Relaxed structures: Rb2CdSnTe4

In Rb2CdSnTe4, a fraction x of the Rb atoms was replaced by Cs. Every composition used one cell of 16 atoms with 4 of these sites, and the atoms and the lattice relaxed.

Rb2CdSnTe4 (I-42m), relaxed in HSE06 (VASP):
{"group": "I-42m", "cell": {"a": 8.982, "c": 7.487}, "sites": [["Cd", "2a", 0, 0, 0], ["Rb", "4c", 0, 0.5, 0], ["Sn", "2b", 0, 0, 0.5], ["Te", "8i", 0.1672, 0.1672, 0.7372]]}

CsRb3Cd2Sn2Te8 (P222), relaxed in PBEsol (GPAW):
{"group": "P222", "cell": {"a": 7.356, "b": 8.815, "c": 8.829}, "sites": [["Cd", "1a", 0, 0, 0], ["Cd", "1h", 0.5, 0.5, 0.5], ["Cs", "1c", 0, 0.5, 0], ["Rb", "1d", 0, 0, 0.5], ["Rb", "1e", 0.5, 0.5, 0], ["Rb", "1f", 0.5, 0, 0.5], ["Sn", "1b", 0.5, 0, 0], ["Sn", "1g", 0, 0.5, 0.5], ["Te", "4u", 0.2426, 0.3263, 0.3318], ["Te", "4u", 0.2601, 0.1695, 0.8271]]}

CsRb3Cd2Sn2Te8 (P222), relaxed in r2SCAN (VASP):
{"group": "P222", "cell": {"a": 7.5, "b": 9.018, "c": 9.046}, "sites": [["Cd", "1a", 0, 0, 0], ["Cd", "1h", 0.5, 0.5, 0.5], ["Cs", "1c", 0, 0.5, 0], ["Rb", "1d", 0, 0, 0.5], ["Rb", "1e", 0.5, 0.5, 0], ["Rb", "1f", 0.5, 0, 0.5], ["Sn", "1b", 0.5, 0, 0], ["Sn", "1g", 0, 0.5, 0.5], ["Te", "4u", 0.2397, 0.3301, 0.3361], ["Te", "4u", 0.2629, 0.1654, 0.8312]]}

CsRbCdSnTe4 (I222), relaxed in HSE06 (VASP):
{"group": "I222", "cell": {"a": 7.545, "b": 9.115, "c": 9.181}, "sites": [["Cd", "2a", 0, 0, 0], ["Cs", "2d", 0, 0.5, 0], ["Rb", "2c", 0, 0, 0.5], ["Sn", "2b", 0, 0.5, 0.5], ["Te", "8k", 0.2371, 0.3353, 0.338]]}

CsRbCdSnTe4 (I222), relaxed in PBEsol (GPAW):
{"group": "I222", "cell": {"a": 7.388, "b": 8.882, "c": 8.911}, "sites": [["Cd", "2a", 0, 0, 0], ["Cs", "2d", 0, 0.5, 0], ["Rb", "2c", 0, 0, 0.5], ["Sn", "2b", 0, 0.5, 0.5], ["Te", "8k", 0.2412, 0.3298, 0.332]]}

CsRbCdSnTe4 (I222), relaxed in r2SCAN (VASP):
{"group": "I222", "cell": {"a": 7.527, "b": 9.091, "c": 9.144}, "sites": [["Cd", "2a", 0, 0, 0], ["Cs", "2d", 0, 0.5, 0], ["Rb", "2c", 0, 0, 0.5], ["Sn", "2b", 0, 0.5, 0.5], ["Te", "8k", 0.2383, 0.3336, 0.3362]]}

Cs3RbCd2Sn2Te8 (P222), relaxed in PBEsol (GPAW):
{"group": "P222", "cell": {"a": 7.416, "b": 8.95, "c": 8.964}, "sites": [["Cd", "1a", 0, 0, 0], ["Cd", "1h", 0.5, 0.5, 0.5], ["Cs", "1c", 0, 0.5, 0], ["Cs", "1e", 0.5, 0.5, 0], ["Cs", "1f", 0.5, 0, 0.5], ["Rb", "1d", 0, 0, 0.5], ["Sn", "1b", 0.5, 0, 0], ["Sn", "1g", 0, 0.5, 0.5], ["Te", "4u", 0.2399, 0.3299, 0.3348], ["Te", "4u", 0.2575, 0.166, 0.8312]]}

Cs3RbCd2Sn2Te8 (P222), relaxed in r2SCAN (VASP):
{"group": "P222", "cell": {"a": 7.557, "b": 9.173, "c": 9.199}, "sites": [["Cd", "1a", 0, 0, 0], ["Cd", "1h", 0.5, 0.5, 0.5], ["Cs", "1c", 0, 0.5, 0], ["Cs", "1e", 0.5, 0.5, 0], ["Cs", "1f", 0.5, 0, 0.5], ["Rb", "1d", 0, 0, 0.5], ["Sn", "1b", 0.5, 0, 0], ["Sn", "1g", 0, 0.5, 0.5], ["Te", "4u", 0.2371, 0.3337, 0.3391], ["Te", "4u", 0.2604, 0.1619, 0.8353]]}

Cs2CdSnTe4 (I-42m), relaxed in HSE06 (VASP):
{"group": "I-42m", "cell": {"a": 9.286, "c": 7.601}, "sites": [["Cd", "2a", 0, 0, 0], ["Cs", "4c", 0, 0.5, 0], ["Sn", "2b", 0, 0, 0.5], ["Te", "8i", 0.1602, 0.1602, 0.7372]]}

Cs2CdSnTe4 (I-42m), relaxed in PBEsol (GPAW):
{"group": "I-42m", "cell": {"a": 9.02, "c": 7.444}, "sites": [["Cd", "2a", 0, 0, 0], ["Cs", "4c", 0, 0.5, 0], ["Sn", "2b", 0, 0, 0.5], ["Te", "8i", 0.1659, 0.1659, 0.7412]]}

Cs2CdSnTe4 (I-42m), relaxed in r2SCAN (VASP):
{"group": "I-42m", "cell": {"a": 9.257, "c": 7.585}, "sites": [["Cd", "2a", 0, 0, 0], ["Cs", "4c", 0, 0.5, 0], ["Sn", "2b", 0, 0, 0.5], ["Te", "8i", 0.1618, 0.1618, 0.7384]]}
